Relaxed structures from a DFT study of CH3I adsorbed on Al-terminated Al3Ta(110)

They can include metastable forms and reference structures, such as a clean host or a free molecule. Learned potentials proposed many of the starting structures, and made any amorphous part.

A slab (Al66CH3ITa18), relaxed in rev-vdW-DF2 with the first 48 atoms held:
89
Lattice="10.8783 0 0 -2.7196 12.8247 0 0 0 25" pbc="T T F"
Al 1.36 2.138 6
Al 4.079 2.138 6
Al 6.799 2.138 6
Al 9.518 2.138 6
Al -1.36 6.412 6
Al 1.36 6.412 6
Al 4.079 6.412 6
Al 6.799 6.412 6
Al -1.36 10.687 6
Al 1.36 10.687 6
Al 4.079 10.687 6
Al 6.799 10.687 6
Al 0 0 7.36
Ta 2.72 0 7.36
Al 5.439 0 7.36
Ta 8.159 0 7.36
Ta 0 4.275 7.36
Al 2.72 4.275 7.36
Ta 5.439 4.275 7.36
Al 8.159 4.275 7.36
Al 0 8.55 7.36
Ta 2.72 8.55 7.36
Al 5.439 8.55 7.36
Ta 8.159 8.55 7.36
Al 1.36 2.138 8.72
Al 4.079 2.138 8.72
Al 6.799 2.138 8.72
Al 9.518 2.138 8.72
Al -1.36 6.412 8.72
Al 1.36 6.412 8.72
Al 4.079 6.412 8.72
Al 6.799 6.412 8.72
Al -1.36 10.687 8.72
Al 1.36 10.687 8.72
Al 4.079 10.687 8.72
Al 6.799 10.687 8.72
Ta 0 0 10.079
Al 2.72 0 10.079
Ta 5.439 0 10.079
Al 8.159 0 10.079
Al 0 4.275 10.079
Ta 2.72 4.275 10.079
Al 5.439 4.275 10.079
Ta 8.159 4.275 10.079
Ta 0 8.55 10.079
Al 2.72 8.55 10.079
Ta 5.439 8.55 10.079
Al 8.159 8.55 10.079
Al 1.36 2.137 11.411
Al 4.08 2.139 11.405
Al 6.799 2.137 11.411
Al 9.517 2.136 11.404
Al -1.36 6.413 11.413
Al 1.36 6.414 11.412
Al 4.079 6.412 11.412
Al 6.8 6.41 11.414
Al -1.36 10.686 11.413
Al 1.36 10.687 11.415
Al 4.079 10.689 11.413
Al 6.8 10.687 11.411
Ta 2.72 0 12.789
Ta 8.162 0.007 12.789
Ta 0 4.277 12.788
Ta 5.437 4.266 12.79
Ta 2.72 8.549 12.79
Ta 8.159 8.548 12.79
Al 5.442 0.009 13.012
Al 2.717 4.279 12.997
Al 8.156 4.268 13.012
Al 5.44 8.547 13.006
Al 0.001 8.55 13.004
Al -2.716 12.819 12.998
Al 1.36 2.137 14.05
Al 4.069 2.146 14.031
Al 9.533 2.135 14.025
Al 1.361 6.413 14.05
Al 4.083 6.406 14.05
Al 4.079 10.686 14.05
Al 6.798 10.688 14.047
Al 6.803 2.136 14.086
Al 6.798 6.408 14.053
Al 9.517 6.412 14.052
Al -1.36 10.686 14.052
Al 1.363 10.689 14.054
H 8.404 0.066 16.445
I 6.728 2.044 17.083
C 8.157 0.456 17.44
H 9.021 0.901 17.939
H 4.938 12.534 18.062

A slab (Al66CH3ITa18), relaxed in rev-vdW-DF2 with the first 48 atoms held:
89
Lattice="10.8783 0 0 -2.7196 12.8247 0 0 0 25" pbc="T T F"
Al 1.36 2.138 6
Al 4.079 2.138 6
Al 6.799 2.138 6
Al 9.518 2.138 6
Al -1.36 6.412 6
Al 1.36 6.412 6
Al 4.079 6.412 6
Al 6.799 6.412 6
Al -1.36 10.687 6
Al 1.36 10.687 6
Al 4.079 10.687 6
Al 6.799 10.687 6
Al 0 0 7.36
Ta 2.72 0 7.36
Al 5.439 0 7.36
Ta 8.159 0 7.36
Ta 0 4.275 7.36
Al 2.72 4.275 7.36
Ta 5.439 4.275 7.36
Al 8.159 4.275 7.36
Al 0 8.55 7.36
Ta 2.72 8.55 7.36
Al 5.439 8.55 7.36
Ta 8.159 8.55 7.36
Al 1.36 2.138 8.72
Al 4.079 2.138 8.72
Al 6.799 2.138 8.72
Al 9.518 2.138 8.72
Al -1.36 6.412 8.72
Al 1.36 6.412 8.72
Al 4.079 6.412 8.72
Al 6.799 6.412 8.72
Al -1.36 10.687 8.72
Al 1.36 10.687 8.72
Al 4.079 10.687 8.72
Al 6.799 10.687 8.72
Ta 0 0 10.079
Al 2.72 0 10.079
Ta 5.439 0 10.079
Al 8.159 0 10.079
Al 0 4.275 10.079
Ta 2.72 4.275 10.079
Al 5.439 4.275 10.079
Ta 8.159 4.275 10.079
Ta 0 8.55 10.079
Al 2.72 8.55 10.079
Ta 5.439 8.55 10.079
Al 8.159 8.55 10.079
Al 1.359 2.135 11.413
Al 4.08 2.138 11.413
Al 6.799 2.139 11.411
Al 9.519 2.138 11.414
Al -1.359 6.414 11.412
Al 1.359 6.412 11.416
Al 4.079 6.411 11.412
Al 6.798 6.412 11.413
Al -1.36 10.687 11.412
Al 1.359 10.689 11.405
Al 4.079 10.687 11.412
Al 6.8 10.686 11.403
Ta 8.159 0.002 12.788
Ta 0 4.274 12.791
Ta 5.438 4.274 12.788
Ta 2.718 8.55 12.789
Ta 8.156 8.557 12.79
Ta 0.002 12.816 12.79
Al 5.442 0.005 12.998
Al 2.719 4.273 13.006
Al 8.158 4.274 13.003
Al 5.435 8.545 12.999
Al -0.003 8.559 13.013
Al -2.717 12.818 13.011
Al -1.359 6.412 14.05
Al 6.799 6.413 14.047
Al 1.371 10.696 14.032
Al 6.785 10.685 14.025
Al 1.361 2.133 14.053
Al 4.077 2.132 14.05
Al 6.797 2.138 14.05
Al 9.519 2.137 14.052
Al 1.359 6.413 14.054
Al 4.079 6.411 14.052
Al -1.363 10.687 14.085
Al 4.079 10.687 14.05
H 7.906 8.631 16.44
I -1.298 10.607 17.092
C 8.148 9.019 17.437
H 7.282 9.465 17.931
H 8.643 8.271 18.062

A slab (Al66CH3ITa18), relaxed in rev-vdW-DF2 with the first 48 atoms held:
89
Lattice="10.8783 0 0 -2.7196 12.8247 0 0 0 25" pbc="T T F"
Al 1.36 2.138 6
Al 4.079 2.138 6
Al 6.799 2.138 6
Al 9.518 2.138 6
Al -1.36 6.412 6
Al 1.36 6.412 6
Al 4.079 6.412 6
Al 6.799 6.412 6
Al -1.36 10.687 6
Al 1.36 10.687 6
Al 4.079 10.687 6
Al 6.799 10.687 6
Al 0 0 7.36
Ta 2.72 0 7.36
Al 5.439 0 7.36
Ta 8.159 0 7.36
Ta 0 4.275 7.36
Al 2.72 4.275 7.36
Ta 5.439 4.275 7.36
Al 8.159 4.275 7.36
Al 0 8.55 7.36
Ta 2.72 8.55 7.36
Al 5.439 8.55 7.36
Ta 8.159 8.55 7.36
Al 1.36 2.138 8.72
Al 4.079 2.138 8.72
Al 6.799 2.138 8.72
Al 9.518 2.138 8.72
Al -1.36 6.412 8.72
Al 1.36 6.412 8.72
Al 4.079 6.412 8.72
Al 6.799 6.412 8.72
Al -1.36 10.687 8.72
Al 1.36 10.687 8.72
Al 4.079 10.687 8.72
Al 6.799 10.687 8.72
Ta 0 0 10.079
Al 2.72 0 10.079
Ta 5.439 0 10.079
Al 8.159 0 10.079
Al 0 4.275 10.079
Ta 2.72 4.275 10.079
Al 5.439 4.275 10.079
Ta 8.159 4.275 10.079
Ta 0 8.55 10.079
Al 2.72 8.55 10.079
Ta 5.439 8.55 10.079
Al 8.159 8.55 10.079
Al 1.361 2.139 11.413
Al 4.079 2.137 11.414
Al 6.799 2.136 11.411
Al 9.518 2.137 11.413
Al -1.359 6.411 11.405
Al 1.36 6.412 11.412
Al 4.078 6.414 11.403
Al 6.799 6.413 11.412
Al -1.359 10.688 11.416
Al 1.359 10.685 11.412
Al 4.08 10.688 11.413
Al 6.799 10.689 11.412
Ta 2.72 0.001 12.791
Ta 8.159 0.001 12.788
Ta -0.002 4.283 12.79
Ta 5.439 4.273 12.788
Ta 2.722 8.542 12.79
Ta 8.16 8.55 12.789
Al 0 0.002 13.006
Al 5.439 0 13.004
Al 2.717 4.281 13.011
Al 8.155 4.27 12.998
Al 0.002 8.54 13.013
Al 5.443 8.555 12.999
Al 4.093 6.414 14.024
Al 9.507 6.403 14.032
Al 1.359 10.688 14.05
Al 4.079 10.687 14.048
Al 1.359 2.142 14.053
Al 4.079 2.138 14.052
Al 6.801 2.136 14.05
Al 9.52 2.143 14.05
Al 1.362 6.413 14.084
Al 6.799 6.412 14.05
Al -1.359 10.686 14.054
Al 6.799 10.688 14.052
H 2.981 8.449 16.454
I 1.295 6.476 17.087
C 2.742 8.047 17.447
H 3.609 7.587 17.927
H 2.258 8.789 18.087

A slab (Al66CH3ITa18), relaxed in rev-vdW-DF2 with the first 48 atoms held:
89
Lattice="10.8783 0 0 -2.7196 12.8247 0 0 0 25" pbc="T T F"
Al 1.36 2.138 6
Al 4.079 2.138 6
Al 6.799 2.138 6
Al 9.518 2.138 6
Al -1.36 6.412 6
Al 1.36 6.412 6
Al 4.079 6.412 6
Al 6.799 6.412 6
Al -1.36 10.687 6
Al 1.36 10.687 6
Al 4.079 10.687 6
Al 6.799 10.687 6
Al 0 0 7.36
Ta 2.72 0 7.36
Al 5.439 0 7.36
Ta 8.159 0 7.36
Ta 0 4.275 7.36
Al 2.72 4.275 7.36
Ta 5.439 4.275 7.36
Al 8.159 4.275 7.36
Al 0 8.55 7.36
Ta 2.72 8.55 7.36
Al 5.439 8.55 7.36
Ta 8.159 8.55 7.36
Al 1.36 2.138 8.72
Al 4.079 2.138 8.72
Al 6.799 2.138 8.72
Al 9.518 2.138 8.72
Al -1.36 6.412 8.72
Al 1.36 6.412 8.72
Al 4.079 6.412 8.72
Al 6.799 6.412 8.72
Al -1.36 10.687 8.72
Al 1.36 10.687 8.72
Al 4.079 10.687 8.72
Al 6.799 10.687 8.72
Ta 0 0 10.079
Al 2.72 0 10.079
Ta 5.439 0 10.079
Al 8.159 0 10.079
Al 0 4.275 10.079
Ta 2.72 4.275 10.079
Al 5.439 4.275 10.079
Ta 8.159 4.275 10.079
Ta 0 8.55 10.079
Al 2.72 8.55 10.079
Ta 5.439 8.55 10.079
Al 8.159 8.55 10.079
Al 1.361 2.136 11.402
Al 4.079 2.138 11.412
Al 6.798 2.139 11.405
Al 9.518 2.137 11.412
Al -1.36 6.414 11.411
Al 1.36 6.413 11.414
Al 4.078 6.41 11.413
Al 6.799 6.413 11.413
Al -1.361 10.687 11.413
Al 1.361 10.689 11.412
Al 4.078 10.687 11.416
Al 6.798 10.686 11.412
Ta 2.716 0.007 12.789
Ta 8.157 0 12.789
Ta 0 4.277 12.787
Ta 5.441 4.267 12.79
Ta 2.719 8.549 12.791
Ta 8.158 8.549 12.788
Al 5.436 0.009 13.013
Al 2.722 4.269 13.011
Al 8.162 4.28 12.998
Al -0.001 8.55 13.004
Al 5.439 8.548 13.006
Al 8.155 12.82 12.998
Al 1.345 2.136 14.023
Al 6.81 2.146 14.032
Al -1.36 10.688 14.047
Al 4.076 2.137 14.085
Al 9.518 2.137 14.05
Al 1.36 6.412 14.052
Al 4.08 6.408 14.053
Al 6.797 6.407 14.05
Al 9.516 6.413 14.05
Al 1.36 10.687 14.05
Al 4.078 10.688 14.054
Al 6.799 10.686 14.052
H 2.408 0.121 16.442
I 4.123 2.063 17.09
C 2.642 0.521 17.436
H 1.779 0.999 17.906
H 0.385 12.596 18.084

A slab (Al66CH3ITa18), relaxed in rev-vdW-DF2 with the first 48 atoms held:
89
Lattice="10.8783 0 0 -2.7196 12.8247 0 0 0 25" pbc="T T F"
Al 1.36 2.138 6
Al 4.079 2.138 6
Al 6.799 2.138 6
Al 9.518 2.138 6
Al -1.36 6.412 6
Al 1.36 6.412 6
Al 4.079 6.412 6
Al 6.799 6.412 6
Al -1.36 10.687 6
Al 1.36 10.687 6
Al 4.079 10.687 6
Al 6.799 10.687 6
Al 0 0 7.36
Ta 2.72 0 7.36
Al 5.439 0 7.36
Ta 8.159 0 7.36
Ta 0 4.275 7.36
Al 2.72 4.275 7.36
Ta 5.439 4.275 7.36
Al 8.159 4.275 7.36
Al 0 8.55 7.36
Ta 2.72 8.55 7.36
Al 5.439 8.55 7.36
Ta 8.159 8.55 7.36
Al 1.36 2.138 8.72
Al 4.079 2.138 8.72
Al 6.799 2.138 8.72
Al 9.518 2.138 8.72
Al -1.36 6.412 8.72
Al 1.36 6.412 8.72
Al 4.079 6.412 8.72
Al 6.799 6.412 8.72
Al -1.36 10.687 8.72
Al 1.36 10.687 8.72
Al 4.079 10.687 8.72
Al 6.799 10.687 8.72
Ta 0 0 10.079
Al 2.72 0 10.079
Ta 5.439 0 10.079
Al 8.159 0 10.079
Al 0 4.275 10.079
Ta 2.72 4.275 10.079
Al 5.439 4.275 10.079
Ta 8.159 4.275 10.079
Ta 0 8.55 10.079
Al 2.72 8.55 10.079
Ta 5.439 8.55 10.079
Al 8.159 8.55 10.079
Al 1.36 2.139 11.412
Al 4.08 2.138 11.416
Al 6.798 2.136 11.412
Al 9.519 2.138 11.413
Al -1.359 6.411 11.411
Al 1.359 6.412 11.413
Al 4.08 6.414 11.413
Al 6.798 6.412 11.414
Al -1.359 10.688 11.412
Al 1.36 10.686 11.404
Al 4.079 10.687 11.412
Al 6.798 10.689 11.403
Ta 2.72 0 12.789
Ta 0 4.276 12.788
Ta 5.439 4.276 12.791
Ta 8.159 8.548 12.788
Ta 2.717 8.558 12.79
Ta 5.442 12.817 12.79
Al 0.003 0.005 12.999
Al 2.72 4.277 13.006
Al 8.159 4.275 13.003
Al -0.003 8.545 12.998
Al 5.437 8.556 13.011
Al 2.722 12.815 13.013
Al 6.798 2.138 14.05
Al 9.518 2.137 14.047
Al 1.348 10.678 14.031
Al 6.812 10.689 14.025
Al 1.359 2.139 14.052
Al 4.08 2.136 14.054
Al -1.358 6.411 14.05
Al 1.361 6.418 14.05
Al 4.078 6.417 14.053
Al 6.798 6.413 14.052
Al -1.36 10.687 14.05
Al 4.082 10.688 14.084
H 5.681 12.739 16.447
I 4.01 10.757 17.09
C 5.434 12.35 17.443
H 6.299 11.908 17.942
H 7.652 0.271 18.064
